Relaxed structures from a DFT study of Zr at the Σ7 (21-30)[0001] symmetric tilt grain boundary in hcp Ru

They can include metastable forms and reference structures, such as a clean host or a free molecule. Learned potentials proposed many of the starting structures, and made any amorphous part.

A periodic cell (Ru107Zr), relaxed in r2SCAN with the first 16 atoms held:
108
Lattice="4.2623 7.1544 0 -4.2623 7.1544 0 0 0 24.4834" pbc="T T T"
Ru 1.066 2.713 0.559
Ru -1.065 4.311 0.594
Ru 1.066 9.867 0.559
Ru -1.065 11.465 0.594
Ru -3.196 7.284 0.99
Ru 1.066 7.285 0.99
Ru -1.065 8.839 1.774
Ru 3.197 8.84 1.774
Ru 1.066 2.329 22.514
Ru 1.066 9.484 22.514
Ru -1.065 6.449 23.426
Ru 3.197 6.448 23.426
Ru 1.066 4.989 23.677
Ru 1.066 12.144 23.677
Ru -1.065 8.812 23.876
Ru 3.197 8.812 23.876
Ru 1.066 4.817 2.061
Ru 1.066 11.971 2.061
Ru -1.065 6.302 2.33
Ru 3.197 6.302 2.332
Ru 1.066 2.238 3.121
Ru 1.066 9.392 3.121
Ru -1.065 3.788 3.293
Ru -1.065 10.942 3.292
Ru 1.066 6.85 3.821
Ru -3.196 6.85 3.821
Ru -1.065 8.366 4.276
Ru 3.198 8.364 4.276
Ru 1.067 4.299 4.763
Ru 1.065 11.454 4.763
Ru -1.065 5.841 5.02
Ru 3.198 5.84 5.023
Ru -3.196 8.888 5.72
Ru 1.067 8.888 5.72
Ru -1.065 3.268 5.961
Ru -1.065 10.421 5.97
Ru -3.197 6.353 6.504
Ru 1.067 6.353 6.504
Ru -1.065 7.878 6.901
Ru 3.198 7.877 6.894
Ru 1.067 3.794 7.425
Ru 1.065 10.949 7.425
Ru -1.065 5.329 7.654
Ru -1.065 12.481 7.662
Ru -3.198 8.404 8.375
Ru 1.068 8.404 8.375
Ru -1.065 2.778 8.655
Ru -1.065 9.933 8.651
Ru -3.203 5.849 9.096
Ru 1.074 5.848 9.096
Ru -1.065 7.351 9.503
Ru 3.197 7.361 9.515
Ru 1.088 3.284 10.123
Ru 1.044 10.438 10.124
Ru -1.065 4.824 10.242
Ru -1.065 12.003 10.29
Ru -3.156 7.864 11.079
Ru 1.028 7.865 11.079
Ru -1.065 2.266 11.296
Ru -1.065 9.35 11.413
Ru -3.161 5.484 11.629
Ru 1.03 5.486 11.629
Ru 1.041 2.8 12.831
Ru -1.065 4.433 12.799
Ru 1.092 9.954 12.831
Ru -1.065 11.579 12.815
Zr 3.198 7.157 12.919
Ru -1.065 7.004 13.258
Ru -3.154 5.452 14.023
Ru 1.025 5.452 14.023
Ru -1.064 9.491 14.32
Ru -1.065 2.353 14.379
Ru -3.161 7.979 14.643
Ru 1.031 7.978 14.644
Ru -1.065 4.906 15.4
Ru -1.064 12.076 15.376
Ru 1.078 3.366 15.565
Ru 1.055 10.52 15.566
Ru -1.064 7.443 16.122
Ru 3.198 7.442 16.157
Ru -3.197 5.944 16.539
Ru 1.068 5.943 16.539
Ru -1.065 2.851 17.029
Ru -1.065 10.017 17.032
Ru -3.193 8.473 17.299
Ru 1.064 8.473 17.299
Ru -1.065 5.429 17.998
Ru 3.197 5.424 17.997
Ru 1.066 3.89 18.246
Ru 1.067 11.044 18.246
Ru -1.065 7.963 18.777
Ru 3.197 7.964 18.772
Ru -3.194 6.441 19.178
Ru 1.064 6.441 19.178
Ru -1.065 3.366 19.708
Ru -1.065 10.517 19.701
Ru 1.065 1.834 19.926
Ru 1.067 8.989 19.926
Ru -1.065 5.912 20.653
Ru 3.197 5.911 20.653
Ru 1.067 4.385 20.926
Ru 1.065 11.539 20.926
Ru -1.064 8.472 21.357
Ru 3.197 8.468 21.357
Ru -3.196 6.957 21.804
Ru 1.066 6.957 21.805
Ru -1.065 3.901 22.405
Ru -1.065 11.055 22.406

A periodic cell (Ru108Zr), relaxed in r2SCAN with the first 16 atoms held:
109
Lattice="4.2623 7.1544 0 -4.2623 7.1544 0 0 0 24.4834" pbc="T T T"
Ru 1.066 2.713 0.559
Ru -1.065 4.311 0.594
Ru 1.066 9.867 0.559
Ru -1.065 11.465 0.594
Ru -3.196 7.284 0.99
Ru 1.066 7.285 0.99
Ru -1.065 8.839 1.774
Ru 3.197 8.84 1.774
Ru 1.066 2.329 22.514
Ru 1.066 9.484 22.514
Ru -1.065 6.449 23.426
Ru 3.197 6.448 23.426
Ru 1.066 4.989 23.677
Ru 1.066 12.144 23.677
Ru -1.065 8.812 23.876
Ru 3.197 8.812 23.876
Ru 1.065 4.823 2.04
Ru 1.066 11.977 2.04
Ru -1.065 6.304 2.309
Ru 3.197 6.305 2.308
Ru 1.066 2.249 3.097
Ru 1.066 9.403 3.097
Ru -1.065 3.797 3.265
Ru -1.066 10.952 3.266
Ru -3.196 6.86 3.788
Ru 1.065 6.86 3.789
Ru -1.065 8.375 4.242
Ru 3.197 8.372 4.244
Ru 1.065 4.314 4.722
Ru 1.067 11.468 4.722
Ru -1.065 5.848 4.986
Ru 3.197 5.849 4.985
Ru -3.197 8.908 5.666
Ru 1.068 8.907 5.665
Ru -1.065 3.284 5.914
Ru -1.065 10.44 5.918
Ru -3.198 6.367 6.461
Ru 1.067 6.367 6.461
Ru -1.065 7.885 6.817
Ru 3.197 7.883 6.833
Ru 1.065 3.814 7.373
Ru 1.067 10.968 7.373
Ru -1.065 5.348 7.627
Ru -1.065 12.501 7.623
Ru -3.196 8.413 8.257
Ru 1.065 8.415 8.257
Ru -1.065 2.783 8.584
Ru -1.065 9.949 8.591
Ru -3.215 5.885 9.074
Ru 1.085 5.886 9.075
Ru -1.066 7.362 9.389
Ru 3.197 7.38 9.441
Ru 1.065 3.307 10.021
Ru 1.067 10.461 10.021
Ru -1.066 4.812 10.199
Ru -1.065 12.003 10.217
Ru -3.088 7.961 10.835
Ru 0.959 7.96 10.835
Ru -1.066 2.279 11.245
Ru -1.065 9.545 11.268
Ru -3.139 5.367 11.597
Ru 1.008 5.368 11.597
Ru 0.054 0.146 12.829
Ru 1.059 2.812 12.827
Ru -1.065 4.393 12.826
Zr -1.065 7.161 12.84
Ru 2.077 7.301 12.832
Ru 1.073 9.966 12.829
Ru -1.065 11.72 12.828
Ru -3.135 5.381 14.058
Ru 1.004 5.381 14.058
Ru -1.065 2.302 14.413
Ru -1.065 9.572 14.393
Ru -3.091 7.993 14.82
Ru 0.96 7.995 14.82
Ru -1.066 12.043 15.444
Ru -1.065 4.851 15.461
Ru 1.065 3.343 15.643
Ru 1.067 10.498 15.643
Ru 3.197 7.423 16.215
Ru -1.065 7.408 16.264
Ru -3.214 5.929 16.578
Ru 1.083 5.929 16.579
Ru -1.065 2.829 17.078
Ru -1.065 9.997 17.07
Ru -3.195 8.461 17.393
Ru 1.066 8.46 17.393
Ru -1.065 5.412 18.036
Ru 3.197 5.413 18.041
Ru 1.065 3.875 18.285
Ru 1.067 11.03 18.286
Ru -1.065 7.945 18.832
Ru 3.197 7.941 18.817
Ru -3.196 6.429 19.214
Ru 1.066 6.429 19.215
Ru -1.065 3.354 19.746
Ru -1.065 10.511 19.743
Ru 1.064 1.823 19.967
Ru 1.067 8.977 19.967
Ru -1.065 5.901 20.683
Ru 3.197 5.902 20.683
Ru 1.065 4.382 20.956
Ru 1.067 11.537 20.956
Ru -1.065 8.46 21.386
Ru 3.197 8.456 21.384
Ru -3.195 6.953 21.828
Ru 1.066 6.953 21.828
Ru -1.065 3.894 22.422
Ru -1.065 11.048 22.42

A periodic cell (Ru107Zr), relaxed in r2SCAN with the first 16 atoms held:
108
Lattice="4.2623 7.1544 0 -4.2623 7.1544 0 0 0 24.4834" pbc="T T T"
Ru 1.066 2.713 0.559
Ru -1.065 4.311 0.594
Ru 1.066 9.867 0.559
Ru -1.065 11.465 0.594
Ru -3.196 7.284 0.99
Ru 1.066 7.285 0.99
Ru -1.065 8.839 1.774
Ru 3.197 8.84 1.774
Ru 1.066 2.329 22.514
Ru 1.066 9.484 22.514
Ru -1.065 6.449 23.426
Ru 3.197 6.448 23.426
Ru 1.066 4.989 23.677
Ru 1.066 12.144 23.677
Ru -1.065 8.812 23.876
Ru 3.197 8.812 23.876
Ru 1.065 4.783 2.071
Ru 1.068 11.937 2.071
Ru -1.065 6.27 2.338
Ru 3.197 6.269 2.337
Ru 1.066 2.16 3.121
Ru 1.066 9.314 3.121
Ru -1.065 3.723 3.294
Ru -1.065 10.882 3.287
Ru -3.198 6.767 3.83
Ru 1.068 6.767 3.831
Ru -1.065 8.267 4.276
Ru 3.198 8.268 4.274
Ru 1.068 4.185 4.771
Ru 1.065 11.339 4.771
Ru -1.065 5.73 5.015
Ru 3.197 5.735 5.013
Ru -3.198 8.75 5.733
Ru 1.068 8.75 5.733
Ru -1.065 3.139 5.992
Ru -1.065 10.28 5.997
Ru -3.192 6.212 6.484
Ru 1.063 6.211 6.484
Ru -1.065 7.698 6.857
Ru 3.197 7.691 6.885
Ru 1.056 3.618 7.46
Ru 1.076 10.773 7.459
Ru -1.065 5.178 7.649
Ru -1.065 12.321 7.622
Ru -3.237 8.183 8.354
Ru 1.107 8.182 8.353
Ru -1.065 9.702 8.637
Ru -1.066 2.536 8.678
Ru -3.246 5.651 9.028
Ru 1.117 5.651 9.027
Ru 3.197 7.178 9.729
Zr -1.065 7.265 10.032
Ru 1.097 2.902 10.203
Ru -1.064 4.536 10.205
Ru 1.035 10.057 10.203
Ru -1.065 11.726 10.235
Ru -3.205 5.462 11.438
Ru 1.075 5.463 11.438
Ru -1.064 2.2 11.576
Ru -1.065 9.402 11.707
Ru -3.243 7.855 11.847
Ru 1.113 7.855 11.846
Ru -1.065 4.698 12.755
Ru -1.065 11.833 12.787
Ru 1.047 3.158 12.897
Ru 1.087 10.312 12.897
Ru -1.065 7.224 13.457
Ru 3.197 7.204 13.472
Ru -3.189 5.68 13.953
Ru 1.059 5.68 13.953
Ru -1.065 2.6 14.35
Ru -1.065 9.756 14.352
Ru -3.196 8.231 14.618
Ru 1.067 8.231 14.619
Ru -1.065 5.121 15.359
Ru -1.065 12.281 15.364
Ru 1.065 3.591 15.594
Ru 1.067 10.746 15.594
Ru -1.065 7.666 16.107
Ru 3.197 7.668 16.102
Ru -3.194 6.128 16.514
Ru 1.065 6.128 16.514
Ru -1.065 3.026 17.047
Ru -1.065 10.182 17.055
Ru -3.196 8.645 17.311
Ru 1.066 8.644 17.311
Ru -1.065 5.574 17.982
Ru 3.197 5.574 17.984
Ru 1.065 4.04 18.245
Ru 1.067 11.195 18.246
Ru -1.065 8.092 18.773
Ru 3.197 8.092 18.774
Ru -3.196 6.556 19.184
Ru 1.066 6.556 19.184
Ru -1.065 3.479 19.697
Ru -1.065 10.634 19.697
Ru 1.066 1.949 19.921
Ru 1.066 9.103 19.921
Ru -1.065 5.984 20.66
Ru 3.197 5.984 20.661
Ru 1.066 4.454 20.942
Ru 1.066 11.608 20.942
Ru -1.065 8.543 21.343
Ru 3.197 8.543 21.342
Ru -3.196 7.008 21.808
Ru 1.066 7.009 21.808
Ru -1.065 3.923 22.408
Ru -1.065 11.077 22.409

A periodic cell (Ru107Zr), relaxed in r2SCAN with the first 16 atoms held:
108
Lattice="4.2623 7.1544 0 -4.2623 7.1544 0 0 0 24.4834" pbc="T T T"
Ru 1.066 2.713 0.559
Ru -1.065 4.311 0.594
Ru 1.066 9.867 0.559
Ru -1.065 11.465 0.594
Ru -3.196 7.284 0.99
Ru 1.066 7.285 0.99
Ru -1.065 8.839 1.774
Ru 3.197 8.84 1.774
Ru 1.066 2.329 22.514
Ru 1.066 9.484 22.514
Ru -1.065 6.449 23.426
Ru 3.197 6.448 23.426
Ru 1.066 4.989 23.677
Ru 1.066 12.144 23.677
Ru -1.065 8.812 23.876
Ru 3.197 8.812 23.876
Ru 1.066 4.807 2.069
Ru 1.066 11.962 2.068
Ru -1.065 6.295 2.337
Ru 3.196 6.295 2.338
Ru 1.066 2.22 3.128
Ru 1.066 9.375 3.124
Ru -1.065 3.77 3.298
Ru -1.065 10.925 3.298
Ru -3.196 6.831 3.825
Ru 1.066 6.831 3.832
Ru -1.064 8.344 4.281
Ru 3.196 8.345 4.281
Ru 1.066 4.274 4.767
Ru 1.066 11.426 4.767
Ru -1.065 5.814 5.027
Ru 3.198 5.814 5.027
Ru -3.196 8.854 5.733
Ru 1.066 8.856 5.734
Ru -1.065 3.236 5.978
Ru -1.065 10.391 5.979
Ru -3.197 6.318 6.512
Ru 1.066 6.318 6.512
Ru -1.067 7.83 6.912
Ru 3.198 7.83 6.912
Ru 1.066 3.761 7.439
Ru 1.066 10.912 7.44
Ru -1.069 5.292 7.666
Ru -1.061 12.446 7.667
Ru -3.197 8.355 8.376
Ru 1.066 8.361 8.375
Ru -1.056 2.714 8.666
Ru -1.074 9.869 8.666
Ru -3.196 5.813 9.109
Ru 1.066 5.782 9.099
Ru -1.027 7.325 9.568
Ru 3.158 7.325 9.568
Ru 1.066 3.242 10.125
Ru 1.066 10.34 10.101
Ru -1.057 4.76 10.251
Ru -1.074 11.915 10.251
Ru 1.066 7.921 11.238
Ru -1.108 2.254 11.441
Zr -3.195 7.821 11.395
Ru -1.023 9.409 11.441
Ru 1.065 5.511 11.619
Ru 1.066 12.468 11.591
Ru -1.057 4.503 12.825
Ru -1.073 11.658 12.825
Ru 1.066 2.992 12.899
Ru 1.066 10.046 12.863
Ru -0.972 7.072 13.239
Ru 3.101 7.073 13.234
Ru 1.066 5.498 14.028
Ru -3.197 5.568 13.987
Ru -1.059 2.397 14.325
Ru -1.071 9.551 14.325
Ru -3.197 8.061 14.572
Ru 1.065 8.069 14.614
Ru -1.076 4.969 15.381
Ru -1.055 12.123 15.382
Ru 1.066 3.421 15.578
Ru 1.066 10.588 15.554
Ru -1.069 7.506 16.084
Ru 3.201 7.505 16.084
Ru -3.196 5.988 16.539
Ru 1.066 5.987 16.534
Ru -1.067 2.902 17.027
Ru -1.063 10.056 17.027
Ru -3.196 8.516 17.291
Ru 1.066 8.514 17.282
Ru -1.065 5.464 17.991
Ru 3.196 5.464 17.991
Ru 1.066 3.931 18.242
Ru 1.066 11.085 18.238
Ru -1.065 7.995 18.762
Ru 3.196 7.995 18.762
Ru -3.196 6.468 19.173
Ru 1.066 6.473 19.174
Ru -1.066 3.392 19.693
Ru -1.065 10.546 19.694
Ru 1.066 1.859 19.913
Ru 1.066 9.017 19.916
Ru -1.065 5.93 20.65
Ru 3.197 5.93 20.65
Ru 1.066 4.401 20.926
Ru 1.066 11.556 20.925
Ru -1.065 8.491 21.348
Ru 3.198 8.49 21.348
Ru -3.196 6.971 21.801
Ru 1.066 6.971 21.802
Ru -1.065 3.907 22.404
Ru -1.065 11.061 22.404

A periodic cell (Ru107Zr), relaxed in r2SCAN with the first 16 atoms held:
108
Lattice="4.2623 7.1544 0 -4.2623 7.1544 0 0 0 24.4834" pbc="T T T"
Ru 1.066 2.713 0.559
Ru -1.065 4.311 0.594
Ru 1.066 9.867 0.559
Ru -1.065 11.465 0.594
Ru -3.196 7.284 0.99
Ru 1.066 7.285 0.99
Ru -1.065 8.839 1.774
Ru 3.197 8.84 1.774
Ru 1.066 2.329 22.514
Ru 1.066 9.484 22.514
Ru -1.065 6.449 23.426
Ru 3.197 6.448 23.426
Ru 1.066 4.989 23.677
Ru 1.066 12.144 23.677
Ru -1.065 8.812 23.876
Ru 3.197 8.812 23.876
Ru 1.066 4.829 2.062
Ru 1.066 11.983 2.062
Ru -1.066 6.315 2.331
Ru 3.198 6.315 2.331
Ru 1.066 2.271 3.124
Ru 1.066 9.424 3.125
Ru -1.065 3.812 3.293
Ru -1.065 10.967 3.293
Ru -3.196 6.884 3.823
Ru 1.067 6.885 3.821
Ru -1.065 8.408 4.289
Ru 3.198 8.409 4.289
Ru 1.066 4.342 4.763
Ru 1.066 11.498 4.763
Ru -1.065 5.883 5.028
Ru 3.197 5.883 5.028
Ru 1.066 1.794 5.731
Ru 1.066 8.951 5.728
Ru -1.066 3.327 5.978
Ru -1.064 10.481 5.978
Ru -3.196 6.411 6.513
Ru 1.066 6.415 6.511
Ru -1.064 7.939 6.898
Ru 3.197 7.939 6.898
Ru 1.066 3.873 7.429
Ru 1.066 11.026 7.432
Ru -1.064 5.403 7.682
Ru 3.197 5.403 7.682
Ru -3.196 8.47 8.373
Ru 1.066 8.468 8.383
Ru -1.067 2.854 8.643
Ru -1.064 10.008 8.644
Ru -3.197 5.945 9.123
Ru 1.066 5.946 9.128
Ru -1.069 7.466 9.59
Ru 3.201 7.467 9.59
Ru 1.066 3.378 10.095
Ru 1.066 10.546 10.116
Ru -1.075 4.927 10.282
Ru -1.055 12.082 10.283
Ru -3.196 8.038 11.107
Ru 1.067 8.046 11.064
Ru -1.058 2.371 11.351
Ru -1.072 9.525 11.351
Ru 1.066 5.475 11.631
Ru -3.196 5.536 11.666
Ru -0.973 7.059 12.448
Ru 3.109 7.057 12.442
Ru 1.066 2.992 12.772
Ru -1.059 4.498 12.84
Ru 1.066 10.044 12.806
Ru -1.071 11.651 12.841
Ru 1.066 5.539 14.032
Ru 1.066 12.504 14.06
Ru -1.113 2.286 14.246
Ru -1.017 9.44 14.246
Zr -3.197 7.856 14.287
Ru 1.066 7.941 14.469
Ru -1.057 4.829 15.415
Ru -1.074 11.983 15.414
Ru 1.066 3.307 15.549
Ru 1.066 10.41 15.577
Ru -1.031 7.392 16.117
Ru 3.162 7.392 16.117
Ru -3.196 5.878 16.552
Ru 1.066 5.855 16.559
Ru -1.056 2.791 17.009
Ru -1.074 9.945 17.009
Ru -3.196 8.43 17.295
Ru 1.066 8.434 17.294
Ru -1.068 5.381 18.008
Ru 3.2 5.381 18.009
Ru 1.066 3.846 18.235
Ru 1.066 10.998 18.235
Ru -1.067 7.913 18.754
Ru 3.199 7.913 18.754
Ru -3.196 6.405 19.175
Ru 1.066 6.404 19.177
Ru -1.065 3.327 19.695
Ru -1.066 10.481 19.695
Ru 1.066 1.789 19.915
Ru 1.066 8.946 19.913
Ru -1.066 5.886 20.651
Ru 3.197 5.886 20.651
Ru 1.066 4.363 20.925
Ru 1.066 11.515 20.924
Ru -1.064 8.452 21.357
Ru 3.197 8.452 21.357
Ru -3.196 6.939 21.803
Ru 1.066 6.94 21.801
Ru -1.064 3.889 22.403
Ru -1.065 11.043 22.404

A periodic cell (Ru107Zr), relaxed in r2SCAN with the first 16 atoms held:
108
Lattice="4.2623 7.1544 0 -4.2623 7.1544 0 0 0 24.4834" pbc="T T T"
Ru 1.066 2.713 0.559
Ru -1.065 4.311 0.594
Ru 1.066 9.867 0.559
Ru -1.065 11.465 0.594
Ru -3.196 7.284 0.99
Ru 1.066 7.285 0.99
Ru -1.065 8.839 1.774
Ru 3.197 8.84 1.774
Ru 1.066 2.329 22.514
Ru 1.066 9.484 22.514
Ru -1.065 6.449 23.426
Ru 3.197 6.448 23.426
Ru 1.066 4.989 23.677
Ru 1.066 12.144 23.677
Ru -1.065 8.812 23.876
Ru 3.197 8.812 23.876
Ru 1.067 4.814 2.063
Ru 1.065 11.968 2.062
Ru -1.065 6.3 2.331
Ru 3.197 6.3 2.332
Ru 1.065 2.235 3.121
Ru 1.066 9.389 3.121
Ru -1.065 3.783 3.292
Ru -1.065 10.937 3.295
Ru -3.195 6.846 3.819
Ru 1.066 6.846 3.82
Ru -1.065 8.359 4.27
Ru 3.198 8.36 4.272
Ru 1.066 4.295 4.761
Ru 1.066 11.449 4.761
Ru -1.065 5.834 5.018
Ru 3.197 5.837 5.019
Ru -3.196 8.88 5.721
Ru 1.066 8.881 5.721
Ru -1.065 3.259 5.971
Ru -1.065 10.413 5.968
Ru -3.196 6.346 6.503
Ru 1.064 6.346 6.503
Ru -1.065 7.869 6.896
Ru 3.197 7.872 6.897
Ru 1.065 3.784 7.423
Ru 1.065 10.938 7.423
Ru -1.065 12.471 7.647
Ru -1.065 5.31 7.655
Ru -3.189 8.401 8.384
Ru 1.058 8.401 8.384
Ru -1.066 2.761 8.645
Ru -1.066 9.94 8.626
Ru -3.205 5.835 9.089
Ru 1.075 5.835 9.089
Ru -1.066 7.315 9.484
Ru 3.197 7.352 9.49
Ru 1.025 3.274 10.128
Ru 1.108 10.429 10.128
Ru -1.066 4.827 10.262
Ru -1.066 11.988 10.267
Ru -3.316 7.798 11.122
Ru 1.185 7.798 11.122
Ru -1.066 2.217 11.413
Zr -1.066 9.206 11.453
Ru -3.183 5.471 11.635
Ru 1.051 5.471 11.635
Ru -1.066 4.457 12.822
Ru -1.066 11.64 12.8
Ru 1.016 2.866 12.879
Ru 1.116 10.02 12.879
Ru -1.066 6.985 13.325
Ru 3.196 7.037 13.296
Ru -3.206 5.464 14.03
Ru 1.075 5.463 14.03
Ru -1.065 2.347 14.364
Ru -1.065 9.528 14.376
Ru -3.194 8.022 14.619
Ru 1.062 8.022 14.619
Ru -1.066 4.918 15.395
Ru -1.066 12.076 15.397
Ru 1.066 3.384 15.579
Ru 1.065 10.538 15.579
Ru -1.065 7.466 16.101
Ru 3.197 7.471 16.102
Ru -3.195 5.954 16.545
Ru 1.065 5.954 16.545
Ru -1.066 2.865 17.038
Ru -1.066 10.022 17.044
Ru -3.194 8.478 17.297
Ru 1.064 8.478 17.297
Ru -1.066 5.436 18.001
Ru 3.197 5.439 18
Ru 1.065 3.903 18.252
Ru 1.066 11.058 18.252
Ru -1.066 7.968 18.782
Ru 3.196 7.968 18.778
Ru -3.196 6.448 19.18
Ru 1.065 6.448 19.18
Ru -1.066 3.371 19.704
Ru -1.066 10.526 19.702
Ru 1.065 1.842 19.925
Ru 1.067 8.997 19.925
Ru -1.065 5.916 20.652
Ru 3.197 5.915 20.652
Ru 1.066 4.388 20.928
Ru 1.066 11.542 20.928
Ru -1.065 8.475 21.355
Ru 3.197 8.474 21.356
Ru -3.197 6.96 21.805
Ru 1.066 6.96 21.805
Ru -1.065 3.903 22.41
Ru -1.065 11.057 22.41

A periodic cell (Ru107Zr), relaxed in r2SCAN with the first 16 atoms held:
108
Lattice="4.2623 7.1544 0 -4.2623 7.1544 0 0 0 24.4834" pbc="T T T"
Ru 1.066 2.713 0.559
Ru -1.065 4.311 0.594
Ru 1.066 9.867 0.559
Ru -1.065 11.465 0.594
Ru -3.196 7.284 0.99
Ru 1.066 7.285 0.99
Ru -1.065 8.839 1.774
Ru 3.197 8.84 1.774
Ru 1.066 2.329 22.514
Ru 1.066 9.484 22.514
Ru -1.065 6.449 23.426
Ru 3.197 6.448 23.426
Ru 1.066 4.989 23.677
Ru 1.066 12.144 23.677
Ru -1.065 8.812 23.876
Ru 3.197 8.812 23.876
Ru 1.066 4.814 2.064
Ru 1.066 11.968 2.065
Ru -1.066 6.299 2.333
Ru 3.198 6.299 2.333
Ru 1.066 2.234 3.126
Ru 1.066 9.389 3.127
Ru -1.065 3.784 3.297
Ru -1.065 10.938 3.297
Ru -3.196 6.844 3.824
Ru 1.066 6.845 3.817
Ru -1.063 8.36 4.283
Ru 3.196 8.36 4.283
Ru 1.066 4.291 4.769
Ru 1.066 11.446 4.769
Ru -1.063 5.834 5.027
Ru 3.196 5.834 5.027
Ru -3.196 8.875 5.729
Ru 1.066 8.874 5.735
Ru -1.066 3.254 5.978
Ru -1.064 10.409 5.978
Ru -3.197 6.344 6.505
Ru 1.066 6.344 6.511
Ru -1.066 7.864 6.919
Ru 3.198 7.864 6.919
Ru 1.066 3.786 7.428
Ru 1.066 10.941 7.439
Ru -1.067 5.318 7.655
Ru -1.063 12.473 7.656
Ru -3.196 8.394 8.396
Ru 1.066 8.39 8.397
Ru -1.066 2.764 8.665
Ru -1.064 9.919 8.665
Ru -3.196 5.84 9.085
Ru 1.066 5.82 9.078
Ru -1.056 7.351 9.562
Ru 3.187 7.351 9.562
Ru 1.066 3.261 10.135
Ru 1.066 10.406 10.145
Ru -1.078 4.815 10.255
Ru -1.052 11.969 10.256
Ru -3.196 7.942 11.156
Ru 1.066 7.891 11.224
Ru -1.064 2.214 11.415
Ru -1.067 9.368 11.415
Ru 1.066 5.49 11.552
Ru -3.196 5.559 11.605
Ru 1.067 2.915 12.825
Ru -1.162 4.494 12.781
Ru 1.066 10.038 12.829
Ru -0.968 11.648 12.781
Ru -1.223 7.151 13.11
Ru 3.354 7.151 13.109
Ru -3.196 5.523 14.009
Zr 1.066 5.677 13.996
Ru -1.046 2.416 14.318
Ru -1.083 9.57 14.318
Ru -3.197 8.076 14.591
Ru 1.066 8.15 14.583
Ru -1.111 4.906 15.399
Ru -1.02 12.061 15.399
Ru 1.066 3.353 15.581
Ru 1.065 10.546 15.562
Ru -1.055 7.472 16.056
Ru 3.188 7.472 16.056
Ru -3.196 5.98 16.54
Ru 1.066 5.968 16.581
Ru -1.068 2.875 17.031
Ru -1.062 10.029 17.031
Ru -3.196 8.497 17.28
Ru 1.066 8.49 17.277
Ru -1.071 5.446 17.994
Ru 3.203 5.446 17.995
Ru 1.066 3.91 18.235
Ru 1.066 11.07 18.239
Ru -1.065 7.973 18.762
Ru 3.196 7.973 18.761
Ru 1.066 6.448 19.176
Ru -3.196 6.458 19.176
Ru -1.066 3.376 19.695
Ru -1.065 10.531 19.695
Ru 1.066 1.841 19.92
Ru 1.066 9.002 19.917
Ru -1.067 5.917 20.654
Ru 3.198 5.917 20.654
Ru 1.066 4.391 20.929
Ru 1.066 11.544 20.925
Ru -1.064 8.478 21.349
Ru 3.197 8.478 21.349
Ru -3.197 6.964 21.799
Ru 1.066 6.962 21.797
Ru -1.065 3.902 22.407
Ru -1.064 11.057 22.407

A slab (Ru107Zr, net moment 3.3 μB), relaxed in r2SCAN with the first 16 atoms held:
108
Lattice="4.2623 7.1544 0 -4.2623 7.1544 0 0 0 36.46" pbc="T T F"
Ru 1.067 2.347 16.278
Ru 1.067 9.502 16.278
Ru -1.064 6.462 17.182
Ru 3.198 6.462 17.182
Ru 1.067 4.999 17.436
Ru 1.067 12.153 17.436
Ru -1.064 8.826 17.639
Ru 3.198 8.826 17.639
Ru 1.067 2.718 18.807
Ru -1.064 4.32 18.838
Ru 1.067 9.873 18.807
Ru -1.064 11.473 18.838
Ru -3.195 7.293 19.244
Ru 1.067 7.293 19.244
Ru -1.064 8.841 20.022
Ru 3.198 8.842 20.022
Zr 1.067 2.83 6.54
Ru -1.135 4.465 6.487
Ru -0.994 11.619 6.487
Ru 1.067 10.006 6.744
Ru -1.05 6.942 7.327
Ru 3.183 6.942 7.327
Ru 1.067 5.439 7.565
Ru -3.195 5.462 7.598
Ru -1.056 2.348 8.13
Ru -1.073 9.502 8.13
Ru -3.196 7.959 8.449
Ru 1.067 8.002 8.425
Ru -1.06 4.923 9.017
Ru -1.069 12.078 9.017
Ru 1.067 3.429 9.326
Ru 1.067 10.572 9.296
Ru -1.06 7.47 9.904
Ru 3.194 7.47 9.904
Ru 1.067 5.943 10.214
Ru -3.196 5.952 10.233
Ru -1.064 2.876 10.794
Ru -1.065 10.03 10.794
Ru -3.195 8.495 11.06
Ru 1.067 8.498 11.067
Ru -1.064 5.436 11.726
Ru 3.198 5.436 11.726
Ru 1.067 3.907 11.992
Ru 1.067 11.064 11.985
Ru -1.064 7.979 12.535
Ru 3.198 7.979 12.535
Ru -3.195 6.451 12.914
Ru 1.067 6.457 12.909
Ru -1.067 3.384 13.448
Ru -1.062 10.539 13.448
Ru 1.067 1.853 13.685
Ru 1.067 9.004 13.684
Ru -1.065 5.926 14.389
Ru 3.199 5.926 14.388
Ru 1.067 4.398 14.674
Ru 1.067 11.556 14.682
Ru -1.065 8.486 15.119
Ru 3.199 8.486 15.119
Ru -3.195 6.969 15.554
Ru 1.067 6.969 15.552
Ru -1.063 3.916 16.164
Ru -1.065 11.07 16.164
Ru 1.067 4.815 20.314
Ru 1.067 11.969 20.315
Ru -1.064 6.302 20.595
Ru 3.198 6.302 20.595
Ru 1.067 2.236 21.374
Ru 1.067 9.39 21.374
Ru -1.064 3.785 21.546
Ru -1.064 10.94 21.546
Ru -3.195 6.845 22.091
Ru 1.067 6.845 22.091
Ru -1.064 8.362 22.531
Ru 3.198 8.362 22.531
Ru 1.067 4.296 23.026
Ru 1.067 11.45 23.026
Ru -1.064 5.835 23.304
Ru 3.198 5.835 23.304
Ru -3.195 8.877 23.977
Ru 1.067 8.877 23.977
Ru -1.064 3.266 24.227
Ru -1.064 10.42 24.227
Ru -3.195 6.339 24.779
Ru 1.067 6.338 24.779
Ru -1.064 7.86 25.15
Ru 3.198 7.86 25.15
Ru 1.067 3.784 25.695
Ru 1.067 10.938 25.694
Ru -1.064 5.309 25.961
Ru -1.064 12.464 25.961
Ru -3.196 8.409 26.614
Ru 1.067 8.409 26.614
Ru -1.064 2.785 26.908
Ru -1.064 9.939 26.908
Ru -3.196 5.827 27.437
Ru 1.067 5.826 27.438
Ru -1.064 7.34 27.794
Ru 3.198 7.341 27.795
Ru 1.067 10.443 28.348
Ru 1.067 3.287 28.35
Ru -1.064 4.813 28.642
Ru -1.064 11.967 28.642
Ru -3.195 7.734 29.194
Ru 1.067 7.731 29.194
Ru -1.067 2.221 29.444
Ru -1.061 9.375 29.444
Ru -3.195 5.503 29.958
Ru 1.067 5.501 29.96
